Relaxed structures: P42/nmc HgI2(001) on P63mc BeO(10-10)

3 cells of HgI2(001) on 5 of BeO(10-10), with [100] along [0001]; the film is strained by +1.8% and −0.8% in the plane and −0.5% along its normal. The learned potential PET-MAD placed the film on the substrate, for up to three pairs of terminations. DFT then relaxed up to 6 Å on each side of the interface, with the rest of the substrate held and the rest of the film rigid, and the same atoms of each slab alone.

The interface (70 Be, 12 Hg, 24 I and 70 O atoms), relaxed in r2SCAN+rVV10:
176
Lattice="0 4.3662 0 -13.4435 0 0 0 0 53.76" pbc="T T F"
O -10.756 2.743 7.208
O -8.067 2.743 7.208
O -5.379 2.743 7.208
O -2.69 2.743 7.208
O -0.001 2.743 7.208
Be -10.756 4.226 7.431
Be -8.068 4.226 7.431
Be -5.379 4.226 7.431
Be -2.69 4.226 7.431
Be -0.002 4.226 7.431
Be -12.1 2.197 7.842
Be -9.411 2.197 7.842
Be -6.722 2.197 7.842
Be -4.034 2.197 7.842
Be -1.345 2.197 7.842
O -12.101 0.538 7.908
O -9.412 0.538 7.908
O -6.724 0.538 7.908
O -4.035 0.538 7.908
O -1.346 0.538 7.908
O -12.1 2.722 9.501
O -9.412 2.722 9.501
O -6.723 2.722 9.501
O -4.034 2.722 9.501
O -1.345 2.722 9.501
Be -12.099 4.351 9.532
Be -9.41 4.351 9.532
Be -6.722 4.351 9.532
Be -4.033 4.351 9.532
Be -1.344 4.351 9.532
O -10.755 0.537 10.259
O -8.066 0.537 10.259
O -5.377 0.537 10.259
O -2.689 0.537 10.259
O 0 0.537 10.259
Be -10.755 2.193 10.252
Be -8.066 2.193 10.252
Be -5.378 2.193 10.252
Be -2.689 2.193 10.252
Be 0 2.193 10.252
Be -10.755 0 11.814
Be -8.066 0 11.814
Be -5.377 0 11.814
Be -2.689 0 11.814
Be 0 0 11.814
O -10.755 2.716 11.814
O -8.066 2.716 11.814
O -5.377 2.716 11.814
O -2.689 2.716 11.814
O 0 2.716 11.814
O -12.099 0.533 12.59
O -9.41 0.533 12.59
O -6.722 0.533 12.59
O -4.033 0.533 12.59
O -1.344 0.533 12.59
Be -12.099 2.183 12.59
Be -9.41 2.183 12.59
Be -6.722 2.183 12.59
Be -4.033 2.183 12.59
Be -1.344 2.183 12.59
Be -12.099 0 14.142
Be -9.41 0 14.142
Be -6.722 0 14.142
Be -4.033 0 14.142
Be -1.344 0 14.142
O -12.099 2.716 14.142
O -9.41 2.716 14.142
O -6.722 2.716 14.142
O -4.033 2.716 14.142
O -1.344 2.716 14.142
O -10.755 0.533 14.918
O -8.066 0.533 14.918
O -5.377 0.533 14.918
O -2.689 0.533 14.918
O 0 0.533 14.918
Be -10.755 2.183 14.918
Be -8.066 2.183 14.918
Be -5.377 2.183 14.918
Be -2.689 2.183 14.918
Be 0 2.183 14.918
Be -10.755 0 16.471
Be -8.066 0 16.471
Be -5.377 0 16.471
Be -2.689 0 16.471
Be 0 0 16.471
O -10.755 2.716 16.471
O -8.066 2.716 16.471
O -5.377 2.716 16.471
O -2.689 2.716 16.471
O 0 2.716 16.471
O -12.099 0.533 17.247
O -9.41 0.533 17.247
O -6.722 0.533 17.247
O -4.033 0.533 17.247
O -1.344 0.533 17.247
Be -12.099 2.183 17.247
Be -9.41 2.183 17.247
Be -6.722 2.183 17.247
Be -4.033 2.183 17.247
Be -1.344 2.183 17.247
Be -12.1 0.011 18.813
Be -9.411 0.011 18.811
Be -6.721 0.011 18.813
Be -4.033 0.01 18.813
Be -1.344 0.011 18.813
O -12.101 2.718 18.805
O -9.41 2.718 18.802
O -6.721 2.718 18.805
O -4.035 2.718 18.804
O -1.342 2.718 18.804
Be -10.756 2.171 19.539
Be -8.064 2.171 19.54
Be -5.379 2.169 19.543
Be -2.688 2.17 19.537
Be 0.001 2.17 19.545
O -10.754 0.538 19.564
O -8.067 0.538 19.564
O -5.377 0.537 19.567
O -2.689 0.538 19.564
O 0 0.538 19.567
O -2.689 2.718 21.148
Be -10.751 0.016 21.219
Be -8.07 0.017 21.218
Be -5.377 0.013 21.23
Be -2.688 0.014 21.222
Be -0.002 0.014 21.228
O -10.753 2.72 21.151
O -8.068 2.72 21.155
O -5.377 2.718 21.167
O 0 2.719 21.171
Be -4.032 2.048 21.657
Be -12.095 2.059 21.687
Be -9.411 2.051 21.652
Be -6.724 2.058 21.689
Be -1.347 2.051 21.669
O -12.097 0.562 21.859
O -9.411 0.566 21.867
O -6.725 0.561 21.857
O -4.032 0.56 21.867
O -1.346 0.561 21.865
I -11.702 3.143 24.514
I -7.107 3.055 24.513
I -2.671 2.76 24.592
Hg -2.254 0.609 26.319
Hg -6.709 1.047 26.298
Hg -11.218 1.163 26.295
I -9.101 0.507 27.923
I -4.639 0.448 28.006
I -0.091 0.594 28.018
I -11.391 2.77 30.646
I -6.91 2.77 30.646
I -2.428 2.77 30.646
Hg -9.142 2.765 32.375
Hg -4.661 2.765 32.375
Hg -0.18 2.765 32.375
I -9.165 0.584 34.165
I -4.684 0.584 34.165
I -0.203 0.584 34.165
I -11.388 2.767 36.894
I -6.907 2.767 36.894
I -2.425 2.767 36.894
Hg -11.4 0.587 38.684
Hg -6.919 0.587 38.684
Hg -2.438 0.587 38.684
I -9.153 0.581 40.413
I -4.672 0.581 40.413
I -0.191 0.581 40.413
I -11.39 2.77 43.032
I -6.909 2.77 43.032
I -2.428 2.77 43.032
Hg -9.142 2.749 44.76
Hg -4.661 2.749 44.76
Hg -0.18 2.749 44.76
I -9.161 0.571 46.551
I -4.679 0.571 46.551
I -0.198 0.571 46.551

The strained slab of P42/nmc HgI2(001) alone (12 Hg and 24 I atoms), relaxed in r2SCAN+rVV10:
36
Lattice="0 4.3662 0 -13.4435 0 0 0 0 35.84" pbc="T T F"
I -11.487 2.797 6.893
I -7.006 2.792 6.903
I -2.522 2.753 6.896
Hg -11.351 0.613 8.683
Hg -6.867 0.603 8.69
Hg -2.386 0.551 8.685
I -9.141 0.615 10.416
I -4.657 0.613 10.415
I -0.181 0.624 10.412
I -11.394 2.798 13.042
I -6.913 2.798 13.042
I -2.432 2.798 13.042
Hg -9.146 2.793 14.772
Hg -4.665 2.793 14.772
Hg -0.183 2.793 14.772
I -9.169 0.612 16.562
I -4.688 0.612 16.562
I -0.207 0.612 16.562
I -11.391 2.796 19.291
I -6.91 2.796 19.291
I -2.429 2.796 19.291
Hg -11.404 0.615 21.081
Hg -6.923 0.615 21.081
Hg -2.442 0.615 21.081
I -9.156 0.61 22.81
I -4.675 0.61 22.81
I -0.194 0.61 22.81
I -11.394 2.799 25.429
I -6.913 2.799 25.429
I -2.432 2.799 25.429
Hg -9.146 2.778 27.157
Hg -4.665 2.778 27.157
Hg -0.183 2.778 27.157
I -9.164 0.6 28.947
I -4.683 0.6 28.947
I -0.202 0.6 28.947
